Relaxed crystal structures

Ag3BiTe4 (P-1), relaxed in r2SCAN+rVV10:
{"group": "P-1", "cell": {"a": 7.154, "b": 7.168, "c": 4.506, "alpha": 91.54, "beta": 95.63, "gamma": 72.04}, "sites": [["Ag", "1e", 0.5, 0.5, 0], ["Ag", "2i", 0.3912, 0.1326, 0.7152], ["Bi", "1a", 0, 0, 0], ["Te", "2i", 0.1675, 0.3617, 0.1457], ["Te", "2i", 0.2948, 0.7849, 0.536]]}

YAg3Te3 (R-3), relaxed in r2SCAN+rVV10:
{"group": "R-3", "cell": {"a": 7.726, "c": 21.998}, "sites": [["Ag", "18f", 0.0058, 0.3626, 0.3693], ["Y", "6c", 0, 0, 0.1677], ["Te", "18f", 0.0007, 0.3187, 0.5734]]}
